Relaxed structures from a DFT study of Ta on Si's site in SiC (P63mc)

They can include metastable forms and reference structures, such as a clean host or a free molecule. Learned potentials proposed many of the starting structures, and made any amorphous part.

A periodic cell (C200Si199Ta, charge +1), relaxed in HSE06:
400
Lattice="15.3638 0 0 -7.6819 13.3055 0 0 0 20.1123" pbc="T T T"
Si 0 0 -0.001
Si 3.073 0 -0.001
Si 6.146 0 -0.001
Si 9.219 0 -0.002
Si 12.29 0 -0.002
Si -1.537 2.662 -0.001
Si 1.536 2.662 -0.001
Si 4.609 2.662 -0.001
Si 7.682 2.662 -0.001
Si 10.755 2.661 -0.002
Si -3.073 5.322 -0.002
Si -0.001 5.323 -0.002
Si 6.146 5.323 -0.002
Si 9.218 5.322 -0.002
Si -4.609 7.983 -0.001
Si -1.536 7.983 -0.002
Si 7.682 7.983 -0.002
Si -6.146 10.645 -0.001
Si -3.073 10.644 -0.001
C 0 0 1.886
C 3.073 0 1.887
C 6.145 0 1.886
C 9.219 0 1.884
C 12.29 0 1.884
C -1.537 2.662 1.885
C 1.537 2.661 1.886
C 4.609 2.661 1.886
C 7.682 2.662 1.885
C 10.755 2.661 1.885
C -3.073 5.322 1.885
C -0.001 5.323 1.884
C 3.073 5.323 1.883
C 6.146 5.323 1.884
C 9.218 5.322 1.885
C -4.609 7.983 1.885
C -1.537 7.983 1.884
C 1.536 7.984 1.884
C 4.609 7.984 1.884
C 7.682 7.983 1.884
C -6.146 10.645 1.886
C -3.073 10.645 1.886
C 0.001 10.644 1.883
C 3.073 10.644 1.884
C 6.145 10.644 1.883
Si -0.002 1.775 2.51
Si 3.073 1.774 2.512
Si 6.147 1.775 2.51
Si 9.219 1.774 2.512
Si 12.29 1.774 2.512
Si -1.537 4.436 2.512
Si 1.536 4.437 2.509
Si 4.609 4.437 2.509
Si 7.682 4.436 2.512
Si 10.755 4.435 2.512
Si -3.073 7.096 2.512
Si 0 7.097 2.511
Si 3.073 7.097 2.511
Si 6.145 7.097 2.511
Si 9.218 7.096 2.512
Si -4.609 9.756 2.51
Si -1.535 9.756 2.509
Si 1.537 9.757 2.511
Si 4.608 9.757 2.511
Si 7.68 9.756 2.509
Si -6.145 12.419 2.512
Si -3.074 12.419 2.512
Si 0.002 12.418 2.509
Si 3.073 12.418 2.511
Si 6.143 12.418 2.509
C -0.001 1.775 4.403
C 3.073 1.774 4.41
C 6.146 1.775 4.403
C 9.218 1.774 4.405
C 12.291 1.774 4.405
C -1.537 4.436 4.405
C 1.536 4.439 4.401
C 4.609 4.439 4.401
C 7.682 4.436 4.405
C 10.754 4.435 4.405
C -3.073 7.096 4.405
C 0.001 7.097 4.403
C 3.073 7.097 4.404
C 6.145 7.097 4.403
C 9.218 7.096 4.405
C -4.609 9.756 4.403
C -1.533 9.756 4.401
C 1.537 9.757 4.404
C 4.608 9.757 4.404
C 7.679 9.756 4.401
C -6.145 12.419 4.41
C -3.074 12.419 4.41
C 0.003 12.417 4.401
C 3.073 12.418 4.403
C 6.142 12.417 4.401
Si 3.073 0 5.027
Si 6.152 -0.001 5.014
Si 9.22 0 5.022
Si 12.289 0 5.022
Si 15.356 -0.001 5.014
Si -1.538 2.662 5.023
Si 1.534 2.668 5.014
Si 4.612 2.668 5.014
Si 7.684 2.662 5.023
Si 10.754 2.662 5.024
Si -3.073 5.322 5.024
Si -0.001 5.324 5.022
Si 3.073 5.325 5.022
Si 6.146 5.324 5.022
Si 9.218 5.322 5.024
Si -4.609 7.981 5.023
Si -1.535 7.982 5.022
Si 1.537 7.984 5.023
Si 4.609 7.984 5.023
Si 7.68 7.982 5.022
Si -3.069 10.639 5.014
Si 0.002 10.643 5.022
Si 3.073 10.644 5.023
Si 6.143 10.643 5.022
Si 9.214 10.639 5.014
C -1.538 2.662 6.913
C 1.533 2.673 6.902
C 4.612 2.673 6.902
C 7.683 2.662 6.913
C 10.755 2.661 6.912
C -3.073 5.322 6.912
C 0 5.326 6.909
C 3.073 5.325 6.911
C 6.145 5.326 6.909
C 9.218 5.322 6.912
C -4.609 7.982 6.913
C -1.534 7.982 6.909
C 1.537 7.984 6.911
C 4.608 7.984 6.911
C 7.679 7.982 6.909
C -3.064 10.636 6.902
C 0.002 10.643 6.911
C 3.073 10.644 6.911
C 6.143 10.643 6.911
C 9.209 10.636 6.902
C -1.525 13.302 6.902
C 1.539 13.304 6.909
C 4.606 13.304 6.909
C 7.67 13.302 6.902
C 3.073 0 6.952
Si 1.499 0.908 7.501
Si 4.646 0.908 7.501
Si 7.693 0.889 7.537
Si 10.755 0.887 7.539
Si 13.816 0.889 7.537
Si 9.22 3.55 7.54
Si 12.289 3.55 7.54
Si -0.007 3.558 7.537
Si 3.073 3.555 7.533
Si 6.152 3.558 7.537
Si -1.537 6.209 7.539
Si 1.536 6.212 7.539
Si 4.61 6.212 7.539
Si 7.682 6.209 7.539
Si 10.755 6.207 7.54
Si -3.068 8.86 7.537
Si 0.002 8.869 7.539
Si 3.073 8.87 7.54
Si 6.143 8.869 7.539
Si 9.214 8.86 7.537
Si -4.609 11.489 7.501
Si -1.531 11.528 7.534
Si 1.539 11.531 7.539
Si 4.606 11.531 7.539
Si 7.676 11.528 7.533
C 7.709 0.89 9.432
C 10.755 0.889 9.432
C 13.8 0.89 9.432
C 1.408 0.961 9.389
C 4.738 0.961 9.389
C -0.016 3.571 9.432
C 3.073 3.552 9.431
C 6.161 3.571 9.431
C 9.221 3.55 9.433
C 12.288 3.55 9.433
C -1.538 6.208 9.432
C 1.535 6.212 9.433
C 4.61 6.212 9.433
C 7.684 6.209 9.432
C 10.755 6.206 9.433
C -3.062 8.846 9.432
C 9.207 8.846 9.432
C 0.002 8.869 9.433
C 3.073 8.871 9.433
C 6.144 8.869 9.433
C -4.609 11.384 9.389
C -1.533 11.53 9.431
C 1.539 11.531 9.433
C 4.607 11.531 9.433
C 7.679 11.53 9.431
Ta 3.073 0 9.986
Si 1.513 2.714 10.062
Si 4.632 2.714 10.062
Si 7.691 2.667 10.056
Si 10.755 2.662 10.055
Si 13.818 2.667 10.056
Si -3.074 5.322 10.055
Si -0.005 5.336 10.058
Si 3.073 5.334 10.056
Si 6.151 5.336 10.057
Si 9.219 5.322 10.055
Si -1.527 7.972 10.058
Si 1.539 7.985 10.056
Si 4.607 7.985 10.056
Si 7.673 7.972 10.058
Si 10.755 7.973 10.056
Si -3.039 10.598 10.062
Si 0.01 10.639 10.056
Si 3.073 10.642 10.056
Si 6.135 10.639 10.056
Si 9.184 10.598 10.062
Si -1.479 13.299 10.062
Si 1.551 13.303 10.058
Si 4.595 13.303 10.058
Si 7.625 13.299 10.062
C 6.152 0 11.943
C 9.221 0 11.943
C 12.288 0 11.943
C 15.358 0 11.943
C -1.538 2.662 11.941
C 1.533 2.667 11.943
C 4.612 2.667 11.943
C 7.683 2.662 11.941
C 10.755 2.661 11.941
C -3.073 5.322 11.941
C -0.001 5.325 11.943
C 3.073 5.324 11.942
C 6.146 5.325 11.943
C 9.218 5.322 11.941
C -4.609 7.982 11.941
C -1.535 7.981 11.943
C 1.536 7.984 11.942
C 4.609 7.984 11.942
C 7.68 7.981 11.943
C -3.07 10.639 11.943
C 0.001 10.644 11.942
C 3.073 10.644 11.942
C 6.144 10.644 11.942
C 9.215 10.639 11.943
C 3.073 0 12.017
Si -0.006 1.778 12.575
Si 3.073 1.805 12.592
Si 6.151 1.778 12.575
Si 9.22 1.774 12.573
Si 12.289 1.774 12.573
Si -1.538 4.437 12.573
Si 1.534 4.445 12.577
Si 4.611 4.446 12.577
Si 7.683 4.437 12.573
Si 10.755 4.435 12.572
Si -3.072 7.094 12.573
Si 0.001 7.097 12.575
Si 3.073 7.099 12.573
Si 6.144 7.097 12.575
Si 9.217 7.094 12.573
Si -4.609 9.751 12.575
Si -1.529 9.75 12.577
Si 1.539 9.756 12.573
Si 4.607 9.756 12.573
Si 7.674 9.75 12.577
Si -6.172 12.403 12.592
Si -3.046 12.403 12.592
Si 0.01 12.416 12.577
Si 3.073 12.417 12.575
Si 6.135 12.416 12.577
C 0 1.774 14.463
C 3.073 1.781 14.472
C 6.145 1.774 14.464
C 9.218 1.774 14.463
C 12.291 1.774 14.463
C -1.536 4.435 14.463
C 1.536 4.437 14.465
C 4.609 4.437 14.465
C 7.682 4.435 14.463
C 10.755 4.435 14.462
C -3.073 7.096 14.463
C 0 7.097 14.464
C 3.073 7.097 14.463
C 6.145 7.097 14.464
C 9.218 7.096 14.463
C -4.609 9.758 14.464
C -1.535 9.756 14.465
C 1.537 9.757 14.463
C 4.609 9.757 14.463
C 7.681 9.756 14.465
C -6.151 12.415 14.472
C -3.067 12.415 14.472
C 0.002 12.418 14.465
C 3.073 12.418 14.464
C 6.144 12.418 14.465
Si 3.073 0 15.087
Si 6.151 0.001 15.091
Si 9.22 0.001 15.087
Si 12.289 0.001 15.087
Si 15.358 0.001 15.091
Si -1.538 2.662 15.086
Si 1.532 2.666 15.091
Si 4.613 2.666 15.091
Si 7.684 2.662 15.086
Si 10.755 2.662 15.085
Si -3.073 5.322 15.085
Si -0.002 5.324 15.087
Si 3.073 5.325 15.088
Si 6.147 5.324 15.087
Si 9.219 5.322 15.085
Si -4.609 7.981 15.086
Si -1.536 7.982 15.087
Si 1.537 7.984 15.086
Si 4.609 7.984 15.086
Si 7.681 7.982 15.087
Si -3.071 10.639 15.091
Si 0.002 10.643 15.088
Si 3.073 10.644 15.086
Si 6.144 10.643 15.088
Si 9.216 10.639 15.091
C -0.001 0.001 16.973
C 3.073 0 16.969
C 6.146 0.001 16.973
C 9.218 0 16.971
C 12.291 0 16.971
C -1.537 2.661 16.97
C 1.535 2.662 16.973
C 4.61 2.662 16.973
C 7.682 2.661 16.97
C 10.755 2.661 16.97
C -3.073 5.322 16.97
C 0 5.322 16.971
C 3.073 5.323 16.971
C 6.146 5.322 16.971
C 9.218 5.322 16.97
C -4.609 7.983 16.97
C -1.537 7.983 16.971
C 1.536 7.984 16.97
C 4.609 7.984 16.97
C 7.682 7.983 16.971
C -6.146 10.644 16.973
C -3.073 10.644 16.973
C 0 10.644 16.971
C 3.073 10.644 16.97
C 6.145 10.644 16.971
Si 1.536 0.887 17.601
Si 4.609 0.887 17.601
Si 7.683 0.888 17.601
Si 10.755 0.888 17.599
Si 13.826 0.888 17.601
Si -0.001 3.549 17.601
Si 3.073 3.549 17.601
Si 6.147 3.549 17.601
Si 9.219 3.549 17.599
Si 12.29 3.549 17.599
Si -1.537 6.209 17.599
Si 1.536 6.21 17.599
Si 4.609 6.21 17.599
Si 7.682 6.209 17.599
Si 10.755 6.209 17.599
Si -3.073 8.869 17.601
Si 0 8.87 17.599
Si 3.073 8.87 17.599
Si 6.145 8.87 17.599
Si 9.218 8.869 17.601
Si -4.609 11.531 17.601
Si -1.536 11.531 17.601
Si 1.537 11.532 17.599
Si 4.608 11.532 17.599
Si 7.681 11.531 17.601
C 1.537 0.887 19.491
C 4.609 0.887 19.491
C 7.682 0.887 19.491
C 10.755 0.888 19.49
C 13.827 0.887 19.491
C 0 3.548 19.491
C 3.073 3.548 19.491
C 6.146 3.548 19.491
C 9.218 3.548 19.49
C 12.291 3.548 19.49
C -1.537 6.209 19.49
C 1.536 6.209 19.49
C 4.609 6.209 19.49
C 7.682 6.209 19.49
C 10.755 6.209 19.49
C -3.073 8.87 19.491
C 0 8.87 19.49
C 3.073 8.87 19.49
C 6.145 8.87 19.49
C 9.218 8.87 19.491
C -4.609 11.532 19.491
C -1.536 11.532 19.491
C 1.536 11.532 19.49
C 4.609 11.532 19.49
C 7.682 11.532 19.491
Si 3.073 5.323 20.11
Si 1.536 7.984 20.11
Si 4.609 7.984 20.11
Si 0.001 10.644 20.11
Si 3.073 10.644 20.11
Si 6.145 10.644 20.11

A periodic cell (C200Si199Ta, net moment 1 μB), relaxed in HSE06:
400
Lattice="15.3638 0 0 -7.6819 13.3055 0 0 0 20.1123" pbc="T T T"
Si 6.145 -0.001 0.021
Si 6.145 5.323 -0.001
Si 4.608 7.983 -0.001
Si 7.682 7.983 -0.001
Si 3.073 10.643 -0.002
Si 6.145 10.644 -0.002
C 3.058 0.004 1.869
C 9.233 0.004 1.869
C 12.294 0.001 1.881
C 15.36 0.001 1.881
C -1.537 2.66 1.884
C 1.536 2.661 1.884
C 4.6 2.671 1.873
C 7.69 2.671 1.873
C 10.754 2.66 1.884
C -0.001 5.319 1.883
C 3.069 5.323 1.881
C 6.145 5.324 1.887
C 9.221 5.323 1.881
C 12.291 5.319 1.883
C -1.537 7.977 1.882
C 1.536 7.976 1.88
C 4.608 7.983 1.885
C 7.682 7.983 1.885
C 10.754 7.976 1.88
C -3.077 10.622 1.865
C 0.004 10.622 1.865
C 3.073 10.642 1.885
C 6.145 10.644 1.884
C 9.218 10.642 1.885
C -1.537 13.298 1.95
Si -0.001 1.773 2.513
Si 3.073 1.773 2.51
Si 6.145 1.822 2.496
Si 9.217 1.773 2.51
Si 12.291 1.773 2.513
Si -1.537 4.433 2.513
Si 1.535 4.434 2.513
Si 4.603 4.445 2.515
Si 7.687 4.445 2.515
Si 10.755 4.434 2.513
Si -3.074 7.092 2.512
Si 0 7.092 2.512
Si 3.071 7.095 2.513
Si 6.145 7.099 2.515
Si 9.219 7.095 2.513
Si -4.614 9.744 2.511
Si -1.537 9.75 2.508
Si 1.54 9.744 2.511
Si 4.61 9.756 2.514
Si 7.681 9.756 2.514
Si -6.155 12.418 2.512
Si -3.123 12.384 2.489
Si 0.049 12.384 2.489
Si 3.081 12.418 2.512
Si 6.145 12.419 2.512
C -3.228 12.307 4.342
C 0.155 12.306 4.343
C -0.002 1.774 4.406
C 3.075 1.772 4.405
C 9.215 1.771 4.405
C 12.292 1.774 4.406
C 6.145 2.003 4.358
C -1.537 4.433 4.405
C 1.535 4.435 4.406
C 10.755 4.435 4.406
C 4.589 4.477 4.407
C 7.701 4.476 4.407
C -3.074 7.09 4.405
C 0 7.09 4.405
C 3.073 7.098 4.404
C 6.145 7.104 4.406
C 9.218 7.098 4.404
C -4.629 9.722 4.403
C -1.537 9.749 4.403
C 1.556 9.722 4.403
C 4.612 9.757 4.405
C 7.678 9.757 4.405
C -6.175 12.417 4.403
C 3.102 12.417 4.403
C 6.145 12.417 4.404
Ta 6.147 0.05 4.861
Si 12.302 0 5.029
Si 15.352 0 5.029
Si -1.537 2.662 5.028
Si 1.533 2.661 5.028
Si 4.576 2.721 5.038
Si 7.714 2.721 5.038
Si 10.757 2.661 5.028
Si -3.071 5.319 5.028
Si -0.002 5.319 5.028
Si 3.061 5.338 5.031
Si 6.145 5.335 5.028
Si 9.229 5.338 5.031
Si -1.537 7.974 5.026
Si 1.541 7.968 5.029
Si 4.608 7.985 5.027
Si 7.682 7.985 5.027
Si 10.749 7.969 5.029
Si -3.102 10.597 5.031
Si 0.029 10.596 5.031
Si 3.077 10.639 5.025
Si 6.145 10.644 5.027
Si 9.213 10.64 5.025
Si -4.645 13.294 5.03
Si 1.571 13.294 5.03
C 3.068 -0.001 6.913
C 9.223 -0.001 6.914
C 12.293 0.001 6.915
C 15.361 0.001 6.915
C -1.537 2.661 6.914
C 1.535 2.662 6.915
C 4.602 2.672 6.921
C 7.688 2.672 6.921
C 10.755 2.662 6.915
C -3.073 5.322 6.915
C -0.001 5.322 6.915
C 3.068 5.327 6.918
C 6.145 5.326 6.915
C 9.222 5.327 6.918
C -4.608 7.982 6.916
C -1.537 7.982 6.914
C 1.535 7.981 6.916
C 4.608 7.985 6.913
C 7.682 7.985 6.913
C -6.146 10.644 6.912
C -3.074 10.641 6.915
C 0.001 10.641 6.915
C 3.072 10.644 6.912
C 6.145 10.645 6.913
C 6.146 0.02 6.974
Si 1.533 0.888 7.545
Si 10.758 0.888 7.545
Si 13.827 0.888 7.545
Si -0.001 3.549 7.544
Si 12.292 3.549 7.544
Si 3.067 3.555 7.55
Si 6.145 3.553 7.547
Si 9.223 3.555 7.55
Si -1.537 6.209 7.544
Si 1.533 6.211 7.547
Si 4.607 6.212 7.544
Si 7.683 6.212 7.544
Si 10.757 6.211 7.547
Si -3.072 8.869 7.546
Si -0.001 8.869 7.546
Si 3.071 8.871 7.542
Si 6.145 8.871 7.542
Si 9.219 8.871 7.542
Si -4.61 11.531 7.542
Si -1.537 11.538 7.54
Si 1.536 11.531 7.542
Si 4.609 11.532 7.542
Si 7.682 11.532 7.542
Si 4.601 0.891 7.553
Si 7.69 0.892 7.553
C 1.534 0.889 9.436
C 4.6 0.897 9.446
C 7.691 0.897 9.447
C 10.756 0.889 9.436
C 13.827 0.888 9.436
C -0.001 3.549 9.436
C 12.292 3.55 9.436
C 3.069 3.553 9.44
C 6.145 3.55 9.438
C 9.222 3.553 9.44
C -1.537 6.21 9.435
C 1.534 6.211 9.438
C 4.608 6.211 9.436
C 7.682 6.211 9.436
C 10.756 6.211 9.438
C -3.073 8.871 9.437
C -0.001 8.871 9.437
C 3.072 8.872 9.435
C 6.145 8.872 9.434
C 9.219 8.872 9.434
C -4.609 11.534 9.435
C -1.537 11.532 9.436
C 1.536 11.534 9.435
C 4.609 11.533 9.434
C 7.682 11.533 9.434
Si -0.001 0.001 10.056
Si 3.071 0.003 10.06
Si 6.145 0.006 10.051
Si 9.22 0.003 10.06
Si 12.291 0.001 10.056
Si -1.537 2.662 10.057
Si 1.535 2.663 10.058
Si 4.606 2.666 10.062
Si 7.685 2.666 10.062
Si 10.756 2.663 10.058
Si -3.072 5.323 10.057
Si -0.001 5.323 10.057
Si 3.071 5.326 10.058
Si 6.145 5.325 10.057
Si 9.219 5.326 10.058
Si -4.609 7.985 10.057
Si -1.537 7.984 10.057
Si 1.536 7.985 10.057
Si 4.609 7.985 10.056
Si 7.682 7.985 10.056
Si -6.145 10.646 10.055
Si -3.072 10.647 10.056
Si -0.001 10.647 10.056
Si 3.072 10.646 10.056
Si 6.145 10.646 10.055
C 0 0.001 11.942
C 3.071 0.001 11.945
C 6.145 0.003 11.941
C 9.219 0.001 11.945
C 12.291 0.001 11.942
C -1.537 2.662 11.942
C 1.536 2.662 11.943
C 4.609 2.665 11.947
C 7.682 2.665 11.947
C 10.755 2.662 11.943
C -3.073 5.323 11.942
C -0.001 5.323 11.942
C 3.073 5.325 11.944
C 6.145 5.325 11.944
C 9.218 5.325 11.944
C -4.61 7.985 11.943
C -1.537 7.984 11.943
C 1.536 7.985 11.943
C 4.609 7.985 11.942
C 7.682 7.985 11.942
C -6.146 10.646 11.942
C -3.073 10.646 11.943
C 0 10.646 11.943
C 3.072 10.646 11.942
C 6.145 10.645 11.941
Si -0.001 1.775 12.571
Si 3.073 1.776 12.572
Si 6.145 1.776 12.572
Si 9.218 1.776 12.572
Si 12.291 1.775 12.571
Si -1.537 4.436 12.571
Si 1.536 4.437 12.571
Si 4.609 4.438 12.573
Si 7.682 4.438 12.573
Si 10.754 4.437 12.571
Si -3.073 7.097 12.57
Si 0 7.097 12.57
Si 3.073 7.098 12.571
Si 6.145 7.098 12.571
Si 9.218 7.098 12.571
Si -4.609 9.759 12.571
Si -1.537 9.759 12.57
Si 1.536 9.759 12.571
Si 4.609 9.759 12.57
Si 7.682 9.759 12.57
Si -6.146 12.419 12.572
Si -3.072 12.421 12.57
Si -0.001 12.421 12.57
Si 3.073 12.419 12.572
Si 6.145 12.419 12.57
C -0.001 1.774 14.462
C 3.072 1.775 14.464
C 6.145 1.775 14.464
C 9.218 1.775 14.464
C 12.291 1.774 14.462
C -1.537 4.435 14.462
C 1.536 4.436 14.462
C 4.609 4.436 14.465
C 7.681 4.436 14.465
C 10.754 4.436 14.462
C -3.074 7.097 14.461
C 0 7.097 14.461
C 3.073 7.097 14.462
C 6.145 7.098 14.462
C 9.217 7.097 14.462
C -4.609 9.758 14.463
C -1.537 9.758 14.462
C 1.536 9.758 14.463
C 4.609 9.758 14.462
C 7.682 9.758 14.462
C -6.146 12.419 14.464
C -3.073 12.419 14.463
C -0.001 12.419 14.463
C 3.072 12.419 14.464
C 6.145 12.419 14.462
Si -0.001 0 15.082
Si 3.073 0.001 15.084
Si 6.145 0.001 15.084
Si 9.217 0.001 15.084
Si 12.291 0 15.082
Si -1.537 2.661 15.082
Si 1.536 2.662 15.082
Si 4.609 2.661 15.084
Si 7.682 2.661 15.084
Si 10.755 2.662 15.082
Si -3.073 5.323 15.082
Si 0 5.323 15.082
Si 3.073 5.323 15.083
Si 6.145 5.324 15.084
Si 9.218 5.323 15.083
Si -4.61 7.984 15.082
Si -1.537 7.983 15.081
Si 1.536 7.984 15.082
Si 4.609 7.984 15.083
Si 7.681 7.984 15.083
Si -6.146 10.645 15.083
Si -3.072 10.645 15.083
Si -0.001 10.645 15.083
Si 3.073 10.645 15.083
Si 6.145 10.645 15.083
C -0.001 0 16.968
C 3.073 0.001 16.971
C 6.145 0 16.971
C 9.217 0.001 16.971
C 12.291 0 16.968
C -1.537 2.661 16.968
C 1.535 2.662 16.967
C 4.609 2.66 16.972
C 7.682 2.66 16.972
C 10.755 2.662 16.967
C -3.073 5.322 16.968
C 0 5.322 16.968
C 3.073 5.323 16.968
C 6.145 5.323 16.97
C 9.218 5.323 16.968
C -4.61 7.983 16.967
C -1.537 7.981 16.965
C 1.537 7.983 16.967
C 4.609 7.983 16.969
C 7.681 7.983 16.969
C -6.146 10.644 16.968
C -3.072 10.644 16.971
C -0.001 10.644 16.971
C 3.073 10.644 16.968
C 6.145 10.644 16.969
Si 1.535 0.888 17.594
Si 4.611 0.886 17.602
Si 7.679 0.886 17.602
Si 10.756 0.888 17.594
Si 13.827 0.887 17.596
Si -0.001 3.548 17.596
Si 3.071 3.549 17.595
Si 6.145 3.55 17.597
Si 9.219 3.549 17.595
Si 12.291 3.548 17.596
Si -1.537 6.208 17.596
Si 1.536 6.209 17.596
Si 4.609 6.209 17.598
Si 7.682 6.209 17.598
Si 10.755 6.209 17.596
Si -3.073 8.867 17.593
Si -0.001 8.867 17.593
Si 3.072 8.87 17.597
Si 6.145 8.87 17.598
Si 9.218 8.87 17.597
Si -4.61 11.53 17.596
Si -1.537 11.533 17.601
Si 1.537 11.53 17.596
Si 4.609 11.531 17.597
Si 7.682 11.531 17.597
C 1.533 0.889 19.484
C 4.612 0.886 19.499
C 7.679 0.886 19.499
C 10.758 0.889 19.484
C 13.827 0.887 19.487
C -0.001 3.547 19.488
C 3.069 3.549 19.485
C 6.145 3.549 19.488
C 9.221 3.549 19.485
C 12.291 3.547 19.488
C -1.537 6.206 19.487
C 1.535 6.207 19.486
C 4.608 6.209 19.49
C 7.682 6.209 19.49
C 10.755 6.207 19.486
C -3.073 8.864 19.481
C -0.001 8.864 19.481
C 3.072 8.869 19.489
C 6.145 8.87 19.49
C 9.218 8.869 19.489
C -4.61 11.53 19.487
C -1.537 11.533 19.498
C 1.537 11.53 19.487
C 4.609 11.531 19.489
C 7.682 11.531 19.489
Si 3.066 0.001 20.102
Si 9.225 0.001 20.102
Si 12.292 0 20.108
Si 15.362 0 20.108
Si -1.537 2.66 20.11
Si 1.535 2.661 20.109
Si 4.605 2.666 20.104
Si 7.686 2.666 20.104
Si 10.756 2.661 20.109
Si -3.073 5.32 20.109
Si -0.001 5.32 20.109
Si 3.071 5.322 20.109
Si 9.22 5.322 20.109
Si -1.537 7.979 20.107
Si 1.536 7.98 20.107
Si 10.755 7.98 20.107
Si -6.146 10.643 20.11
Si -3.075 10.634 20.101
Si 0.002 10.634 20.101
